Relaxed structures: amorphous Be0.9In0.1O1.05 on 4H-SiC

The learned potential PET-MAD made the insulator by melting and quenching. DFT then relaxed each cell, the stacks only partly.

A periodic stack with two interfaces, and hydrogen caps where the channel is cut (Be59C120H24In6O80Si120), relaxed in r2SCAN:
409
Lattice="9.2284 5.328 0 -9.2284 5.328 0 0 0 43.8536" pbc="T T T"
Si -6.156 5.267 0.009
Si 0.014 5.355 0
Si 3.052 5.353 -0.003
Si 4.585 7.943 -0.002
Si -1.507 7.992 0.04
Si -9.206 5.336 0.09
Si 1.503 8.021 0.055
C -1.544 4.438 0.519
C 0.045 1.811 0.583
C -4.6 4.41 0.588
C 1.541 4.442 0.629
C 4.627 4.479 0.583
C -6.109 7.083 0.578
C -3.057 7.091 0.586
C 3.047 7.113 0.64
C 6.157 7.096 0.604
C -7.691 4.444 0.698
C 0 7.1 0.67
C -1.507 9.757 0.689
Si 0.012 1.788 2.498
Si -4.608 4.434 2.496
Si -1.543 4.438 2.473
Si 1.537 4.438 2.514
Si 4.617 4.451 2.496
Si -6.147 7.098 2.493
Si -3.073 7.096 2.495
Si -0.001 7.104 2.537
Si 3.07 7.105 2.524
Si 6.151 7.1 2.502
Si -1.533 9.763 2.542
Si 1.537 9.767 2.55
C -1.538 0.888 3.142
C 1.538 0.888 3.142
C -6.152 3.552 3.142
C -3.076 3.552 3.142
C 0 3.552 3.142
C 3.076 3.552 3.142
C 6.152 3.552 3.142
C -4.614 6.216 3.142
C -1.538 6.216 3.142
C 1.538 6.216 3.142
C 4.614 6.216 3.142
C 0 8.88 3.142
Si -1.538 0.888 5.036
Si 1.538 0.888 5.036
Si -6.152 3.552 5.036
Si -3.076 3.552 5.036
Si 0 3.552 5.036
Si 3.076 3.552 5.036
Si 6.152 3.552 5.036
Si -4.614 6.216 5.036
Si -1.538 6.216 5.036
Si 1.538 6.216 5.036
Si 4.614 6.216 5.036
Si 0 8.88 5.036
C -3.076 1.776 5.666
C 0 1.776 5.666
C 3.076 1.776 5.666
C -7.69 4.44 5.666
C -4.614 4.44 5.666
C -1.538 4.44 5.666
C 1.538 4.44 5.666
C 4.614 4.44 5.666
C 7.69 4.44 5.666
C -3.076 7.104 5.666
C 0 7.104 5.666
C 3.076 7.104 5.666
Si -3.076 1.776 7.554
Si 0 1.776 7.554
Si 3.076 1.776 7.554
Si -7.69 4.44 7.554
Si -4.614 4.44 7.554
Si -1.538 4.44 7.554
Si 1.538 4.44 7.554
Si 4.614 4.44 7.554
Si 7.69 4.44 7.554
Si -3.076 7.104 7.554
Si 0 7.104 7.554
Si 3.076 7.104 7.554
C 0 0 8.178
C -4.614 2.664 8.178
C -1.538 2.664 8.178
C 1.538 2.664 8.178
C 4.614 2.664 8.178
C -6.152 5.328 8.178
C -3.076 5.328 8.178
C 0 5.328 8.178
C 3.076 5.328 8.178
C 6.152 5.328 8.178
C -1.538 7.992 8.178
C 1.538 7.992 8.178
Si 0 0 10.071
Si -4.614 2.664 10.071
Si -1.538 2.664 10.071
Si 1.538 2.664 10.071
Si 4.614 2.664 10.071
Si -6.152 5.328 10.071
Si -3.076 5.328 10.071
Si 0 5.328 10.071
Si 3.076 5.328 10.071
Si 6.152 5.328 10.071
Si -1.538 7.992 10.071
Si 1.538 7.992 10.071
C -3.076 1.776 10.702
C 0 1.776 10.702
C 3.076 1.776 10.702
C -7.69 4.44 10.702
C -4.614 4.44 10.702
C -1.538 4.44 10.702
C 1.538 4.44 10.702
C 4.614 4.44 10.702
C 7.69 4.44 10.702
C -3.076 7.104 10.702
C 0 7.104 10.702
C 3.076 7.104 10.702
H -3.076 1.776 11.772
H 0 1.776 11.772
H 3.076 1.776 11.772
H -7.69 4.44 11.772
H -4.614 4.44 11.772
H -1.538 4.44 11.772
H 1.538 4.44 11.772
H 4.614 4.44 11.772
H 7.69 4.44 11.772
H -3.076 7.104 11.772
H 0 7.104 11.772
H 3.076 7.104 11.772
H -3.076 1.776 15.632
H 0 1.776 15.632
H 3.076 1.776 15.632
H -7.69 4.44 15.632
H -4.614 4.44 15.632
H -1.538 4.44 15.632
H 1.538 4.44 15.632
H 4.614 4.44 15.632
H 7.69 4.44 15.632
H -3.076 7.104 15.632
H 0 7.104 15.632
H 3.076 7.104 15.632
C -3.076 1.776 16.702
C 0 1.776 16.702
C 3.076 1.776 16.702
C -7.69 4.44 16.702
C -4.614 4.44 16.702
C -1.538 4.44 16.702
C 1.538 4.44 16.702
C 4.614 4.44 16.702
C 7.69 4.44 16.702
C -3.076 7.104 16.702
C 0 7.104 16.702
C 3.076 7.104 16.702
Si 0 0 17.333
Si -4.614 2.664 17.333
Si -1.538 2.664 17.333
Si 1.538 2.664 17.333
Si 4.614 2.664 17.333
Si -6.152 5.328 17.333
Si -3.076 5.328 17.333
Si 0 5.328 17.333
Si 3.076 5.328 17.333
Si 6.152 5.328 17.333
Si -1.538 7.992 17.333
Si 1.538 7.992 17.333
C 0 0 19.227
C -4.614 2.664 19.227
C -1.538 2.664 19.227
C 1.538 2.664 19.227
C 4.614 2.664 19.227
C -6.152 5.328 19.227
C -3.076 5.328 19.227
C 0 5.328 19.227
C 3.076 5.328 19.227
C 6.152 5.328 19.227
C -1.538 7.992 19.227
C 1.538 7.992 19.227
Si -3.076 1.776 19.85
Si 0 1.776 19.85
Si 3.076 1.776 19.85
Si -7.69 4.44 19.85
Si -4.614 4.44 19.85
Si -1.538 4.44 19.85
Si 1.538 4.44 19.85
Si 4.614 4.44 19.85
Si 7.69 4.44 19.85
Si -3.076 7.104 19.85
Si 0 7.104 19.85
Si 3.076 7.104 19.85
C -3.076 1.776 21.738
C 0 1.776 21.738
C 3.076 1.776 21.738
C -7.69 4.44 21.738
C -4.614 4.44 21.738
C -1.538 4.44 21.738
C 1.538 4.44 21.738
C 4.614 4.44 21.738
C 7.69 4.44 21.738
C -3.076 7.104 21.738
C 0 7.104 21.738
C 3.076 7.104 21.738
Si -1.538 0.888 22.369
Si 1.538 0.888 22.369
Si -6.152 3.552 22.369
Si -3.076 3.552 22.369
Si 0 3.552 22.369
Si 3.076 3.552 22.369
Si 6.152 3.552 22.369
Si -4.614 6.216 22.369
Si -1.538 6.216 22.369
Si 1.538 6.216 22.369
Si 4.614 6.216 22.369
Si 0 8.88 22.369
C -1.538 0.888 24.262
C 1.538 0.888 24.262
C -6.152 3.552 24.262
C -3.076 3.552 24.262
C 0 3.552 24.262
C 3.076 3.552 24.262
C 6.152 3.552 24.262
C -4.614 6.216 24.262
C -1.538 6.216 24.262
C 1.538 6.216 24.262
C 4.614 6.216 24.262
C 0 8.88 24.262
Si -3.07 1.778 24.893
Si 0.005 1.776 24.855
Si -4.614 4.437 24.913
Si -1.546 4.446 24.901
Si 1.534 4.438 24.902
Si 4.613 4.444 24.889
Si 7.692 4.441 24.898
Si -6.153 7.097 24.86
Si -3.077 7.1 24.885
Si -0.015 7.11 24.915
Si 3.076 7.093 24.935
Si 1.535 9.756 24.899
C 0.011 1.775 26.706
C -6.155 7.08 26.702
C -3.049 1.796 26.79
C -4.616 4.429 26.828
C 1.503 4.424 26.796
C 4.617 4.444 26.773
C -1.569 4.465 26.817
C 7.685 4.466 26.823
C -3.097 7.107 26.77
C -0.06 7.123 26.826
C 1.522 9.726 26.784
C 3.075 7.065 26.859
Si 1.553 2.617 27.345
Si 4.574 2.651 27.327
Si 0.028 0.025 27.359
Si -1.477 2.688 27.362
Si -6.174 5.304 27.404
Si -0.026 5.344 27.412
Si 6.134 5.36 27.379
Si 3.056 5.244 27.497
Si -3.113 5.363 27.451
Si 1.515 7.949 27.475
Si -1.624 8.035 27.457
Si 4.625 7.977 27.451
O 0.117 0.289 29.005
O 1.727 2.407 28.986
O 4.497 2.607 28.973
O -1.143 2.748 28.997
O -6.333 5.317 28.998
O 3.048 4.856 29.084
O -0.055 5.401 29.077
O 6.138 5.452 29.091
O -3.158 5.605 29.125
O 1.411 7.739 29.078
O 4.814 7.87 29.069
O -2.055 8.22 29.104
Be 3.012 3.289 29.578
Be -7.489 6.128 29.576
Be -0.625 1.461 29.694
Be -3.458 7.213 29.664
Be 0.837 6.548 29.823
Be 5.209 6.601 29.837
Be 6.823 4.258 29.865
Be -0.526 4.138 30.029
Be -3.194 4.537 30.322
O -1.858 4.092 31.013
O 0.577 3.986 31.107
O -0.798 1.392 31.211
O 2.978 2.834 31.16
O -7.55 5.784 31.193
O -3.605 7.498 31.231
Be 1.657 9.5 31.229
O -4.336 4.348 31.31
O 4.966 6.785 31.336
Be -5.006 2.933 31.367
O 6.897 4.45 31.431
O 0.637 6.593 31.377
O 0.174 9.115 31.401
Be -1.55 2.655 31.706
Be 4.399 3.021 31.705
Be -0.265 7.734 31.805
Be 1.707 3.451 31.938
O 2.726 8.517 31.856
Be -6.614 6.764 31.992
Be -2.566 8.32 32.008
Be -0.878 10.124 31.956
Be 0.536 5.217 32.062
Be 0.453 1.11 32.215
Be -4.255 5.436 32.397
Be 5.396 5.601 32.354
O 4.561 4.237 32.62
Be -1.829 4.428 32.798
O -1.443 7.683 32.829
O 1.35 2.171 32.943
O -5.439 6.296 32.88
O 1.896 4.685 33.141
O -1.71 2.945 33.169
O -0.53 5.27 33.255
O 8.968 5.422 33.289
O -2.99 5.418 33.355
Be 3.398 4.428 33.638
In 1.99 7.772 33.579
O 5.822 6.145 33.75
Be -1.609 6.384 33.701
Be 1.56 2.966 34.295
Be 0.651 5.029 34.314
Be -5.384 6.841 34.278
In -1.686 1.533 34.592
O 3.131 2.868 34.581
Be -8.659 5.152 34.63
Be 4.801 6.487 34.859
O 3.588 7.669 34.945
O 1.719 9.459 34.947
Be -3.258 5.489 34.971
O 1.052 6.482 34.993
O 3.851 5.138 35.081
O 0.621 3.745 35.276
O -1.76 6.308 35.337
O -4.555 6.251 35.394
O -0.063 0.817 35.643
Be 3.928 3.688 35.611
Be -6.199 3.634 35.763
O -2.854 4.181 35.853
O 5.742 6.999 36.144
Be -1.644 4.979 36.242
Be -3.886 3.192 36.366
In 2.645 6.154 36.531
In -0.264 7.144 36.642
Be -4.791 6.909 36.772
O 4.494 3.131 36.87
Be 0.569 3.783 36.926
O -5.23 3.728 36.995
Be 0.131 1.033 37.155
O -0.555 5.076 37.334
Be 5.698 5.992 37.32
O 2.051 4.291 37.486
O 1.508 7.35 37.731
O 0.102 2.441 37.82
O -1.504 8.251 37.79
Be -1.164 9.75 37.8
Be 3.764 4.005 37.937
O 6.964 5.462 37.872
O 4.26 5.606 37.896
O -5.288 6.178 38.01
O 0.245 10.375 37.959
Be -5.157 4.634 38.286
Be 1.962 3.907 39.022
Be -0.804 2.359 39.117
Be -5.458 7.123 39.188
Be -2.107 7.99 39.236
O 3.365 3.28 39.31
Be 4.239 6.38 39.288
Be 1.572 7.238 39.301
Be -8.772 5.358 39.446
O -1.745 3.509 39.529
Be 6.821 5.532 39.482
In -0.827 5.349 39.554
O -4.901 4.221 39.772
O -2.604 6.613 39.8
O 5.639 6.562 39.832
O -0.818 0.971 39.994
O 2.958 6.89 39.967
O 0.198 7.152 40.047
O -2.311 9.317 40.012
O 1.04 4.413 40.069
O -7.57 4.856 40.211
Be -5.996 5.063 40.645
O -5.305 6.56 40.607
In -3.362 3.127 40.768
Be -3.674 6.246 40.886
Be 3.44 2.511 41.462
Be 3.255 6.849 41.486
Be -2.303 9.171 41.52
Be -1.063 0.975 41.583
Be 1.463 4.612 41.557
Be 0.063 7.263 41.602
Be 1.382 9.833 41.709
O -3.239 5.256 42.074
O -1.571 2.392 42.172
O 4.75 2.82 42.223
O 1.977 2.97 42.156
O 6.609 5.209 42.239
O 2.826 5.497 42.197
O 0.185 5.551 42.216
O 4.404 7.736 42.207
O -1.389 8.019 42.229
O 1.313 8.152 42.246
O -6.371 4.982 42.273
O -9.145 5.359 42.289
Si -3.103 5.317 43.732
Si -1.531 2.635 43.803
Si 1.632 2.698 43.79
Si 4.665 2.698 43.842
Si 6.23 5.316 43.838

A periodic stack with two interfaces, and hydrogen caps where the channel is cut (Be59C120H24In6O80Si120), relaxed in r2SCAN:
409
Lattice="9.2284 5.328 0 -9.2284 5.328 0 0 0 44.0189" pbc="T T T"
Si -1.517 2.609 0.038
Si -4.555 2.716 -0.001
Si -2.997 5.372 0.004
Si -1.496 7.983 0.048
Si -9.191 5.322 0.052
Si 0.045 5.301 0.093
Si 1.568 7.997 0.055
C 3.104 1.794 0.525
C 4.645 4.451 0.538
C 0.028 1.77 0.642
C -7.662 4.443 0.643
C -1.51 4.405 0.636
C -4.556 4.479 0.62
C 3.133 7.143 0.617
C 6.161 7.084 0.613
C 1.588 4.454 0.661
C -3.047 7.12 0.657
C 0.032 7.091 0.653
C -1.494 9.755 0.661
Si 0.004 1.776 2.522
Si 3.083 1.782 2.474
Si -7.688 4.44 2.525
Si -4.602 4.449 2.511
Si -1.536 4.429 2.524
Si 1.549 4.441 2.523
Si 4.619 4.441 2.474
Si -3.076 7.107 2.522
Si 0.004 7.102 2.534
Si 3.09 7.11 2.51
Si 6.148 7.095 2.512
Si -1.533 9.763 2.528
C -1.538 0.888 3.142
C 1.538 0.888 3.142
C -6.152 3.552 3.142
C -3.076 3.552 3.142
C 0 3.552 3.142
C 3.076 3.552 3.142
C 6.152 3.552 3.142
C -4.614 6.216 3.142
C -1.538 6.216 3.142
C 1.538 6.216 3.142
C 4.614 6.216 3.142
C 0 8.88 3.142
Si -1.538 0.888 5.036
Si 1.538 0.888 5.036
Si -6.152 3.552 5.036
Si -3.076 3.552 5.036
Si 0 3.552 5.036
Si 3.076 3.552 5.036
Si 6.152 3.552 5.036
Si -4.614 6.216 5.036
Si -1.538 6.216 5.036
Si 1.538 6.216 5.036
Si 4.614 6.216 5.036
Si 0 8.88 5.036
C -3.076 1.776 5.666
C 0 1.776 5.666
C 3.076 1.776 5.666
C -7.69 4.44 5.666
C -4.614 4.44 5.666
C -1.538 4.44 5.666
C 1.538 4.44 5.666
C 4.614 4.44 5.666
C 7.69 4.44 5.666
C -3.076 7.104 5.666
C 0 7.104 5.666
C 3.076 7.104 5.666
Si -3.076 1.776 7.554
Si 0 1.776 7.554
Si 3.076 1.776 7.554
Si -7.69 4.44 7.554
Si -4.614 4.44 7.554
Si -1.538 4.44 7.554
Si 1.538 4.44 7.554
Si 4.614 4.44 7.554
Si 7.69 4.44 7.554
Si -3.076 7.104 7.554
Si 0 7.104 7.554
Si 3.076 7.104 7.554
C 0 0 8.178
C -4.614 2.664 8.178
C -1.538 2.664 8.178
C 1.538 2.664 8.178
C 4.614 2.664 8.178
C -6.152 5.328 8.178
C -3.076 5.328 8.178
C 0 5.328 8.178
C 3.076 5.328 8.178
C 6.152 5.328 8.178
C -1.538 7.992 8.178
C 1.538 7.992 8.178
Si 0 0 10.071
Si -4.614 2.664 10.071
Si -1.538 2.664 10.071
Si 1.538 2.664 10.071
Si 4.614 2.664 10.071
Si -6.152 5.328 10.071
Si -3.076 5.328 10.071
Si 0 5.328 10.071
Si 3.076 5.328 10.071
Si 6.152 5.328 10.071
Si -1.538 7.992 10.071
Si 1.538 7.992 10.071
C -3.076 1.776 10.702
C 0 1.776 10.702
C 3.076 1.776 10.702
C -7.69 4.44 10.702
C -4.614 4.44 10.702
C -1.538 4.44 10.702
C 1.538 4.44 10.702
C 4.614 4.44 10.702
C 7.69 4.44 10.702
C -3.076 7.104 10.702
C 0 7.104 10.702
C 3.076 7.104 10.702
H -3.076 1.776 11.772
H 0 1.776 11.772
H 3.076 1.776 11.772
H -7.69 4.44 11.772
H -4.614 4.44 11.772
H -1.538 4.44 11.772
H 1.538 4.44 11.772
H 4.614 4.44 11.772
H 7.69 4.44 11.772
H -3.076 7.104 11.772
H 0 7.104 11.772
H 3.076 7.104 11.772
H -3.076 1.776 15.632
H 0 1.776 15.632
H 3.076 1.776 15.632
H -7.69 4.44 15.632
H -4.614 4.44 15.632
H -1.538 4.44 15.632
H 1.538 4.44 15.632
H 4.614 4.44 15.632
H 7.69 4.44 15.632
H -3.076 7.104 15.632
H 0 7.104 15.632
H 3.076 7.104 15.632
C -3.076 1.776 16.702
C 0 1.776 16.702
C 3.076 1.776 16.702
C -7.69 4.44 16.702
C -4.614 4.44 16.702
C -1.538 4.44 16.702
C 1.538 4.44 16.702
C 4.614 4.44 16.702
C 7.69 4.44 16.702
C -3.076 7.104 16.702
C 0 7.104 16.702
C 3.076 7.104 16.702
Si 0 0 17.333
Si -4.614 2.664 17.333
Si -1.538 2.664 17.333
Si 1.538 2.664 17.333
Si 4.614 2.664 17.333
Si -6.152 5.328 17.333
Si -3.076 5.328 17.333
Si 0 5.328 17.333
Si 3.076 5.328 17.333
Si 6.152 5.328 17.333
Si -1.538 7.992 17.333
Si 1.538 7.992 17.333
C 0 0 19.227
C -4.614 2.664 19.227
C -1.538 2.664 19.227
C 1.538 2.664 19.227
C 4.614 2.664 19.227
C -6.152 5.328 19.227
C -3.076 5.328 19.227
C 0 5.328 19.227
C 3.076 5.328 19.227
C 6.152 5.328 19.227
C -1.538 7.992 19.227
C 1.538 7.992 19.227
Si -3.076 1.776 19.85
Si 0 1.776 19.85
Si 3.076 1.776 19.85
Si -7.69 4.44 19.85
Si -4.614 4.44 19.85
Si -1.538 4.44 19.85
Si 1.538 4.44 19.85
Si 4.614 4.44 19.85
Si 7.69 4.44 19.85
Si -3.076 7.104 19.85
Si 0 7.104 19.85
Si 3.076 7.104 19.85
C -3.076 1.776 21.738
C 0 1.776 21.738
C 3.076 1.776 21.738
C -7.69 4.44 21.738
C -4.614 4.44 21.738
C -1.538 4.44 21.738
C 1.538 4.44 21.738
C 4.614 4.44 21.738
C 7.69 4.44 21.738
C -3.076 7.104 21.738
C 0 7.104 21.738
C 3.076 7.104 21.738
Si -1.538 0.888 22.369
Si 1.538 0.888 22.369
Si -6.152 3.552 22.369
Si -3.076 3.552 22.369
Si 0 3.552 22.369
Si 3.076 3.552 22.369
Si 6.152 3.552 22.369
Si -4.614 6.216 22.369
Si -1.538 6.216 22.369
Si 1.538 6.216 22.369
Si 4.614 6.216 22.369
Si 0 8.88 22.369
C -1.538 0.888 24.262
C 1.538 0.888 24.262
C -6.152 3.552 24.262
C -3.076 3.552 24.262
C 0 3.552 24.262
C 3.076 3.552 24.262
C 6.152 3.552 24.262
C -4.614 6.216 24.262
C -1.538 6.216 24.262
C 1.538 6.216 24.262
C 4.614 6.216 24.262
C 0 8.88 24.262
Si -0.008 1.777 24.855
Si 3.082 1.778 24.88
Si -4.625 4.445 24.923
Si -1.545 4.434 24.903
Si 1.532 4.442 24.864
Si 4.611 4.445 24.896
Si -3.076 7.093 24.901
Si -0.004 7.103 24.903
Si 3.074 7.094 24.907
Si 6.135 7.104 24.91
Si -1.54 9.764 24.872
Si 1.533 9.763 24.878
C -0.033 1.774 26.71
C 1.499 4.438 26.72
C 7.669 4.432 26.739
C 3.068 1.796 26.767
C -1.575 4.417 26.817
C 4.596 4.445 26.785
C -4.669 4.458 26.848
C -3.084 7.073 26.795
C -0.029 7.096 26.825
C 3.042 7.069 26.791
C 6.089 7.108 26.826
C 1.5 9.755 26.756
Si 1.5 2.677 27.278
Si 9.19 5.33 27.326
Si -1.576 2.625 27.385
Si 4.624 2.672 27.383
Si -0.02 5.296 27.387
Si 3.025 5.28 27.445
Si 6.138 5.318 27.386
Si -6.242 5.362 27.407
Si -1.572 8.002 27.416
Si 1.528 7.981 27.393
Si -3.11 5.3 27.48
Si 4.516 7.999 27.497
O 1.443 2.647 28.939
O -0.076 0.267 28.97
O -1.594 2.432 29.046
O 2.848 5.037 29.033
O 0.012 5.225 29.046
O 6.386 5.218 29.028
O -6.648 5.537 29
O 1.572 8.009 29.046
O -4.367 8.12 28.997
O -3.044 5.17 29.14
O -1.641 8.113 29.07
O 4.252 8.114 29.092
Be 1.239 1.121 29.45
Be 7.651 6.146 29.596
Be 6.242 3.701 29.653
Be 1.93 3.989 29.678
Be 2.937 8.315 29.836
In -0.03 7.126 30.227
In -1.36 4.091 30.321
Be -3.903 5.206 30.44
Be -4.421 7.608 30.446
Be -6.424 5.52 30.593
O -5.003 6.244 30.85
O 1.36 0.979 31.056
O 5.719 3.375 31.133
O 7.857 5.955 31.117
O -6.408 3.922 31.161
O 1.729 3.9 31.206
Be 0.008 10.591 31.222
O -1.318 5.888 31.35
O -0.016 8.982 31.466
O -3.754 4.144 31.555
O 1.638 6.802 31.588
Be 2.379 5.385 31.686
Be 1.403 2.488 31.866
Be -2.092 1.511 32.144
O -1.568 2.991 32.146
Be -5.189 4.297 32.129
Be 1.571 8.376 32.064
O 3.856 5.267 32.181
Be 4.902 4.098 32.267
Be -1.268 8.866 32.47
Be -2.715 3.89 32.692
Be -1.027 6.025 32.863
O 6.035 6.43 33.225
O 1.061 2.392 33.341
Be 4.454 6.17 33.284
O -1.583 7.503 33.355
O 7.957 4.686 33.498
O -5.433 4.787 33.544
O 1.557 8.85 33.557
O 5.149 3.481 33.656
O -0.319 4.957 33.684
Be -0.064 3.388 33.824
O -2.805 4.574 34.044
Be -3.057 7.723 34.027
Be -6.831 4.641 34.179
Be 6.997 5.646 34.209
Be 1.879 1.819 34.531
Be -4.241 4.73 34.524
O 3.588 6.516 34.543
In -0.138 8.735 34.738
Be -1.376 4.6 34.876
Be 4.395 3.264 35.06
O 2.857 2.796 35.22
O -0.833 3.051 35.173
O -7.518 5.684 35.165
Be 2.156 6.419 35.15
O -3.706 7.17 35.378
O 7.229 5.894 35.714
Be 4.423 6.144 35.799
O 1.565 5.17 35.869
O 1.144 7.484 35.867
O -4.581 4.661 36.004
Be -1.054 1.822 36.105
Be 2.25 3.855 36.136
O 4.548 4.58 36.116
O -1.213 5.791 36.091
O -1.602 8.54 36.198
Be -2.352 7.147 36.322
Be 0.354 6.053 36.449
Be -4.39 6.175 36.535
Be 7.311 4.657 36.707
O 4.528 7.217 36.914
Be -4.625 3.474 36.956
In -7.626 5.829 37.336
O -0.278 1.468 37.433
Be -1.92 5.309 37.407
Be 1.31 7.836 37.406
Be 4.015 4.406 37.514
O -3.077 6.31 37.613
O 2.619 3.655 37.71
O -5.503 6.49 37.738
O 2.096 9.093 37.853
O 0.592 6.525 38.045
O 7.414 4.821 38.204
Be 5.207 6.529 38.166
O -1.633 4.168 38.292
O -4.444 4.029 38.449
Be -1.436 0.99 38.645
O -2.801 1.847 38.724
O 4.467 5.243 38.718
Be -4.273 5.809 38.655
Be 3.034 2.245 38.773
Be -2.915 3.378 38.913
Be -5.949 3.818 38.895
In 1.773 4.922 39.094
O 1.744 1.483 39.274
Be -1.643 9.195 39.379
Be 4.931 4.118 39.715
Be 0.009 6.968 39.652
Be 0.439 2.041 39.843
Be -1.178 4.437 39.76
O -0.279 8.531 39.789
O 3.812 3.06 39.901
O -0.718 1.036 40.183
O 0.272 3.693 40.152
O 6.308 3.686 40.244
O -4.16 6.118 40.206
O -1.27 6.003 40.299
O -6.265 3.731 40.352
O 1.419 6.442 40.35
O -2.638 3.873 40.456
Be -2.926 5.427 40.802
Be -4.671 7.42 40.873
In 1.045 9.574 40.985
Be -5.468 3.995 41.623
Be -1.243 0.862 41.671
Be -2.9 3.034 41.689
Be 0.553 3.969 41.698
Be 2.019 6.6 41.722
Be -2.785 8.898 41.785
Be -1.246 6.293 41.862
O -4.376 2.988 42.329
O -4.252 8.049 42.3
O -0.017 0.043 42.414
O -1.653 2.379 42.395
O 1.327 2.884 42.396
O -6.128 5.133 42.401
O 6.538 5.167 42.35
O -0.019 5.291 42.446
O -2.694 5.499 42.405
O 2.927 5.56 42.367
O -1.526 7.881 42.407
O 1.577 7.951 42.426
Si -4.548 7.998 43.935
Si 1.538 2.702 43.986
Si -6.122 5.322 44.012
Si 6.228 5.305 43.976
Si 3.095 5.369 43.966
